Relaxed point defects in Zn2In2O5 (R3m)

Each is one defect in a periodic cell, named by the atoms that it adds and removes. Nearby atoms may have rearranged, and its site needn't be the most stable one. Unless it was free, the lattice is the bulk crystal's, which may come from another functional.

In in place of one O atom (In19O44Zn18, charge +2, atomic moments summing to 0.7 μB), loosely relaxed in r2SCAN:
81
Lattice="-10.2987 0 0 -5.1494 8.919 0 -1.7165 -0.991 -11.369" pbc="T T T"
Zn -11.472 -0.674 -11.348
Zn -5.644 -0.711 -11.293
Zn -13.731 2.011 -11.294
Zn -8.589 4.377 -11.292
Zn -12.071 4.921 -11.275
Zn -5.128 4.931 -11.29
O -8.57 0.991 -10.753
O -11.925 1.098 -10.788
O -5.218 1.093 -10.792
O -10.345 3.81 -10.804
O -6.816 3.832 -10.798
O -13.759 3.943 -10.833
O -15.315 6.964 -10.797
O -12.167 6.975 -10.808
O -8.593 5.088 -9.052
O -10.19 7.853 -9.03
O -6.992 7.86 -8.99
O -12.004 4.962 -8.931
O -3.427 1.968 -8.777
O -5.169 4.968 -8.819
In -12.015 0.947 -8.598
In -5.139 0.943 -8.607
In -8.579 0.991 -8.599
In -13.733 3.971 -8.618
In -10.277 3.986 -8.612
In -6.907 3.99 -8.613
In -11.986 6.946 -8.612
In -15.492 6.959 -8.604
O -10.31 1.989 -8.295
O -6.844 1.991 -8.308
O -13.736 7.911 -8.298
In -8.595 6.924 -8.19
O -5.073 0.912 -6.454
O -13.725 3.983 -6.458
O -10.285 4.067 -6.455
O -6.901 4.074 -6.462
O -11.923 6.906 -6.456
O -12.074 0.922 -6.426
O -8.582 0.994 -6.357
O -15.545 6.924 -6.435
O -8.59 6.932 -6.158
Zn -6.856 1.989 -6.05
Zn -10.297 1.989 -6.005
Zn -13.73 7.931 -6.009
Zn -3.431 1.985 -5.917
Zn -12.003 4.97 -5.855
Zn -5.164 4.968 -5.913
Zn -8.595 4.882 -5.8
Zn -10.369 7.958 -5.804
Zn -6.824 7.957 -5.782
O -6.823 2.009 -4.088
O -10.306 2 -4.013
O -3.447 1.987 -3.956
O -5.162 4.945 -3.953
O -13.724 7.912 -4.017
O -8.559 4.942 -3.876
O -12.012 4.959 -3.913
O -6.861 7.931 -3.854
O -10.303 7.951 -3.881
In -8.547 1.01 -3.161
In -5.18 1.024 -3.024
In -1.706 1.07 -3.047
In -6.851 3.917 -3.019
In -8.64 6.905 -2.991
In -5.074 6.907 -3.044
In -10.306 3.959 -2.885
In -3.42 3.972 -2.911
In -12.023 6.932 -2.887
O -6.901 0.059 -1.997
O -8.545 2.908 -1.995
O -5.173 2.954 -1.961
O -10.36 -0.039 -1.856
O -12.01 2.943 -1.9
O -10.289 5.948 -1.881
O -13.752 5.96 -1.899
O -3.336 -0.04 -1.819
O -6.85 6.059 -1.809
In -6.833 7.948 -0.574
Zn -6.872 0.049 -0.061
Zn -8.54 2.942 -0.06
Zn -5.165 2.947 -0.023

In in place of one O atom (In19O44Zn18, charge +4, atomic moments summing to 0.7 μB), loosely relaxed in r2SCAN:
81
Lattice="-10.2987 0 0 -5.1494 8.919 0 -1.7165 -0.991 -11.369" pbc="T T T"
Zn -11.396 -0.67 -11.332
Zn -5.693 -0.673 -11.268
Zn -13.745 2.049 -11.268
Zn -8.565 4.312 -11.279
Zn -12.071 4.938 -11.237
O -8.567 0.993 -10.761
O -11.898 1.081 -10.806
O -5.253 1.112 -10.801
O -10.326 3.794 -10.802
O -6.758 3.88 -10.777
O -13.807 4.007 -10.799
O -15.306 6.901 -10.773
O -12.168 6.981 -10.787
O -8.589 5.112 -9.085
O -10.159 7.843 -9.068
O -7.003 7.832 -9.055
O -3.418 1.961 -8.951
O -11.988 4.959 -8.946
In -12.022 0.931 -8.617
In -5.126 0.946 -8.621
In -8.583 0.985 -8.607
In -13.713 3.955 -8.607
In -10.262 3.979 -8.612
In -6.899 4.002 -8.618
In -15.492 6.948 -8.599
In -11.967 6.942 -8.594
O -10.318 1.979 -8.31
O -6.844 1.991 -8.346
O -5.146 4.954 -8.32
O -13.729 7.902 -8.33
In -8.586 6.926 -8.154
O -12.098 0.912 -6.462
O -5.065 0.901 -6.482
O -6.989 4.042 -6.457
O -10.284 4.06 -6.466
O -8.591 0.993 -6.377
O -13.656 3.911 -6.443
O -11.919 6.904 -6.449
O -15.562 6.997 -6.419
Zn -6.873 1.994 -6.099
O -8.608 6.936 -6.137
Zn -10.31 1.98 -6.03
Zn -5.19 4.964 -6.035
Zn -13.75 7.938 -6.028
Zn -3.431 1.963 -5.903
Zn -12 4.946 -5.852
Zn -8.63 4.884 -5.77
Zn -10.376 7.963 -5.778
Zn -6.844 7.979 -5.759
O -6.82 1.998 -4.132
O -10.316 1.983 -4.015
O -5.183 4.942 -4.029
O -13.728 7.94 -4.02
O -3.456 1.949 -3.928
O -11.992 4.96 -3.909
O -8.558 4.962 -3.843
O -6.876 7.944 -3.823
O -10.288 7.978 -3.846
In -8.532 1.028 -3.211
In -6.849 3.9 -3.094
In -5.08 6.897 -3.118
In -5.219 1.05 -3.036
In -1.7 1.087 -3.018
In -3.424 3.97 -2.956
In -8.652 6.907 -2.956
In -10.309 3.963 -2.856
In -12.022 6.937 -2.893
O -6.915 0.071 -1.992
O -8.532 2.901 -2.021
O -5.192 2.985 -1.982
O -13.773 5.957 -1.973
O -12.015 2.958 -1.882
O -10.401 -0.082 -1.771
O -10.299 5.956 -1.846
O -3.254 -0.087 -1.704
O -6.827 6.111 -1.73
In -6.801 7.935 -0.62
Zn -6.865 0.04 -0.057
Zn -8.537 2.934 -0.083
Zn -5.176 2.98 -0.044
Zn -13.698 5.938 -0.037

In in place of one Zn atom (In19O45Zn17, charge +1), loosely relaxed in r2SCAN:
81
Lattice="-10.2987 0 0 -5.1494 8.919 0 -1.7165 -0.991 -11.369" pbc="T T T"
Zn -3.493 2.046 -11.363
In -11.991 -0.978 -11.319
Zn -5.196 -0.966 -11.305
Zn -8.585 4.904 -11.306
Zn -12.038 4.968 -11.279
O -8.623 6.91 -10.852
O -8.588 0.988 -10.789
O -5.17 1.05 -10.801
O -11.99 1.096 -10.799
O -10.289 3.9 -10.815
O -6.802 3.926 -10.785
O -13.791 3.963 -10.79
O -15.355 6.882 -10.785
O -12.07 6.989 -10.807
O -12.003 4.962 -8.921
O -8.577 4.968 -8.896
O -10.28 7.919 -8.891
O -6.871 7.925 -8.947
In -12.015 0.993 -8.585
In -8.587 0.982 -8.646
In -5.157 0.984 -8.634
O -3.433 1.985 -8.604
In -13.72 3.979 -8.619
In -10.292 3.965 -8.628
In -6.87 3.958 -8.627
In -15.451 6.927 -8.583
In -12.006 6.941 -8.618
In -8.587 6.929 -8.55
O -10.299 1.979 -8.377
O -6.873 1.974 -8.385
O -5.151 4.949 -8.365
O -13.737 7.918 -8.379
O -5.119 0.931 -6.461
O -10.288 4.042 -6.475
O -11.944 6.912 -6.468
O -12.051 0.931 -6.44
O -8.589 0.993 -6.414
O -13.666 3.968 -6.449
O -6.939 4.006 -6.445
O -8.573 6.945 -6.444
O -15.528 6.981 -6.428
Zn -10.293 1.981 -5.973
Zn -6.877 1.983 -5.986
Zn -3.439 1.975 -5.953
Zn -5.182 4.969 -5.972
Zn -13.741 7.944 -5.974
Zn -11.993 4.965 -5.903
Zn -8.597 4.964 -5.853
Zn -10.294 7.931 -5.86
Zn -6.882 7.941 -5.838
O -10.325 1.996 -4.007
O -6.834 1.993 -4.019
O -3.436 1.987 -3.994
O -5.146 4.943 -4.013
O -11.997 4.959 -3.96
O -13.728 7.905 -4.011
O -8.594 4.981 -3.922
O -10.283 7.91 -3.931
O -6.881 7.924 -3.91
In -8.565 1 -3.099
In -5.142 0.994 -2.98
In -1.736 1.008 -2.992
In -6.856 3.965 -2.99
In -3.433 3.96 -3.011
In -12.012 6.935 -2.958
In -5.146 6.909 -3.019
In -10.299 3.964 -2.939
In -8.579 6.937 -2.86
O -10.26 0.013 -2.005
O -6.89 0.017 -1.983
O -8.569 2.935 -1.988
O -5.15 2.973 -1.961
O -13.743 5.943 -1.97
O -3.435 0.028 -1.908
O -12.015 2.963 -1.937
O -10.307 5.943 -1.874
O -6.827 5.921 -1.913
Zn -6.816 0.016 -0.056
Zn -8.547 3.015 -0.058
Zn -5.128 2.984 -0.029
Zn -3.422 5.876 -0.045
